Relaxed surfaces of TiGa3Ru3 (Cmcm)

Miller indices refer to the conventional cell with roughly a = 4.4 Å, b = 20.6 Å, c = 4.4 Å. A slab's termination, or an adsorbate's site, needn't be the most stable one. Unless it was free, the lattice is the bulk crystal's, which may come from another functional.

A (010) slab (6 Ga, 6 Ru and 2 Ti atoms), relaxed in RPBE:
14
Lattice="4.4266 0 0 0 4.4318 0 0 0 23.4869" pbc="T T F"
Ga 3.32 0 7.392
Ga 1.107 2.216 7.424
Ru 1.107 0 8.647
Ru 3.32 2.216 8.647
Ga 3.32 0 10.255
Ti 1.107 2.216 10.29
Ru 1.107 0 11.744
Ru 3.32 2.216 11.743
Ti 3.32 0 13.197
Ga 1.107 2.216 13.231
Ru 1.107 0 14.84
Ru 3.32 2.216 14.84
Ga 3.32 0 16.063
Ga 1.107 2.216 16.095

A (010) slab with H added as an adsorbate (12 Ga, 1 H, 12 Ru and 4 Ti atoms), relaxed in RPBE with the first 16 atoms held:
29
Lattice="4.4266 4.4318 0 -4.4266 4.4318 0 0 0 23.4869" pbc="T T F"
Ga -1.107 4.432 6.142
Ga 3.32 4.432 6.142
Ga 1.107 2.216 6.174
Ga 1.107 6.648 6.174
Ru -1.107 2.216 7.397
Ru -3.32 4.432 7.397
Ru 1.107 4.432 7.397
Ru -1.107 6.648 7.397
Ti 1.107 2.216 9.04
Ga -1.107 4.432 9.005
Ga 3.32 4.432 9.005
Ti 1.107 6.648 9.04
Ru -1.107 2.216 10.493
Ru -3.32 4.432 10.494
Ru 1.107 4.432 10.494
Ru -1.107 6.648 10.493
Ti -1.107 4.432 11.945
Ti 3.32 4.432 11.945
Ga 1.107 2.216 12.015
Ga 1.107 6.648 11.989
Ru -1.084 2.216 13.574
Ru 1.107 4.409 13.574
Ru -3.32 4.454 13.574
Ru -1.129 6.648 13.574
Ga -1.107 4.432 14.79
Ga 3.32 4.432 14.79
Ga 1.107 6.648 14.785
Ga 1.107 2.216 15.123
H 1.107 2.216 16.704

A (010) slab with H added as an adsorbate (12 Ga, 1 H, 12 Ru and 4 Ti atoms), relaxed in RPBE with the first 16 atoms held:
29
Lattice="4.4266 4.4318 0 -4.4266 4.4318 0 0 0 23.4869" pbc="T T F"
Ga -1.107 4.432 6.142
Ga 3.32 4.432 6.142
Ga 1.107 2.216 6.174
Ga 1.107 6.648 6.174
Ru -1.107 2.216 7.397
Ru -3.32 4.432 7.397
Ru 1.107 4.432 7.397
Ru -1.107 6.648 7.397
Ti 1.107 2.216 9.04
Ga -1.107 4.432 9.005
Ga 3.32 4.432 9.005
Ti 1.107 6.648 9.04
Ru -1.107 2.216 10.493
Ru -3.32 4.432 10.494
Ru 1.107 4.432 10.494
Ru -1.107 6.648 10.493
Ti -1.117 4.432 11.942
Ti 3.331 4.432 11.942
Ga 1.106 2.179 11.98
Ga 1.107 6.685 11.979
Ru 1.107 4.432 13.47
Ru -1.107 2.216 13.615
Ru -1.107 6.648 13.616
Ru -3.322 4.433 13.801
Ga 1.106 2.316 14.837
Ga -1.008 4.432 14.81
Ga 3.219 4.432 14.812
Ga 1.107 6.549 14.836
H -3.322 4.439 15.448

A (010) slab with CO added as an adsorbate (1 C, 12 Ga, 1 O, 12 Ru and 4 Ti atoms), relaxed in RPBE with the first 16 atoms held:
30
Lattice="4.4266 4.4318 0 -4.4266 4.4318 0 0 0 23.4869" pbc="T T F"
Ga -1.107 4.432 6.142
Ga 3.32 4.432 6.142
Ga 1.107 2.216 6.174
Ga 1.107 6.648 6.174
Ru -1.107 2.216 7.397
Ru -3.32 4.432 7.397
Ru 1.107 4.432 7.397
Ru -1.107 6.648 7.397
Ti 1.107 2.216 9.04
Ga -1.107 4.432 9.005
Ga 3.32 4.432 9.005
Ti 1.107 6.648 9.04
Ru -1.107 2.216 10.493
Ru -3.32 4.432 10.494
Ru 1.107 4.432 10.494
Ru -1.107 6.648 10.493
Ti -1.159 4.432 11.946
Ti 3.373 4.432 11.947
Ga 1.106 2.165 11.987
Ga 1.106 6.698 11.987
Ru 1.106 4.432 13.444
Ru -1.108 2.216 13.587
Ru -1.108 6.648 13.587
Ru -3.322 4.432 14.801
Ga 1.106 2.427 14.877
Ga -0.898 4.432 14.875
Ga 3.108 4.432 14.877
Ga 1.106 6.437 14.877
C -3.321 4.432 16.643
O -3.319 4.433 17.816

A (010) slab with CO added as an adsorbate (1 C, 12 Ga, 1 O, 12 Ru and 4 Ti atoms), relaxed in RPBE with the first 16 atoms held:
30
Lattice="4.4266 4.4318 0 -4.4266 4.4318 0 0 0 23.4869" pbc="T T F"
Ga -1.107 4.432 6.142
Ga 3.32 4.432 6.142
Ga 1.107 2.216 6.174
Ga 1.107 6.648 6.174
Ru -1.107 2.216 7.397
Ru -3.32 4.432 7.397
Ru 1.107 4.432 7.397
Ru -1.107 6.648 7.397
Ti 1.107 2.216 9.04
Ga -1.107 4.432 9.005
Ga 3.32 4.432 9.005
Ti 1.107 6.648 9.04
Ru -1.107 2.216 10.493
Ru -3.32 4.432 10.494
Ru 1.107 4.432 10.494
Ru -1.107 6.648 10.493
Ti -1.107 4.432 11.942
Ti 3.32 4.432 11.942
Ga 1.107 2.216 11.987
Ga 1.107 6.648 11.987
Ru -1.09 2.216 13.592
Ru -3.32 4.449 13.592
Ru 1.107 4.414 13.592
Ru -1.124 6.647 13.592
Ga -1.107 4.432 14.803
Ga 3.32 4.432 14.803
Ga 1.107 6.648 14.817
Ga 1.106 2.217 14.932
C 1.107 2.212 17.036
O 1.108 2.206 18.19

A (010) slab (12 Ga, 12 Ru and 4 Ti atoms), relaxed in RPBE with the first 16 atoms held:
28
Lattice="4.4266 4.4318 0 -4.4266 4.4318 0 0 0 23.4869" pbc="T T F"
Ga -1.107 4.432 6.142
Ga 3.32 4.432 6.142
Ga 1.107 2.216 6.174
Ga 1.107 6.648 6.174
Ru -1.107 2.216 7.397
Ru -3.32 4.432 7.397
Ru 1.107 4.432 7.397
Ru -1.107 6.648 7.397
Ti 1.107 2.216 9.04
Ga -1.107 4.432 9.005
Ga 3.32 4.432 9.005
Ti 1.107 6.648 9.04
Ru -1.107 2.216 10.493
Ru -3.32 4.432 10.494
Ru 1.107 4.432 10.494
Ru -1.107 6.648 10.493
Ti -1.107 4.432 11.945
Ti 3.32 4.432 11.945
Ga 1.106 2.215 11.982
Ga 1.106 6.648 11.982
Ru -1.108 2.216 13.589
Ru -3.322 4.432 13.598
Ru 1.106 4.432 13.591
Ru -1.108 6.648 13.589
Ga 1.106 2.217 14.843
Ga -1.107 4.432 14.811
Ga 3.318 4.432 14.812
Ga 1.106 6.647 14.843
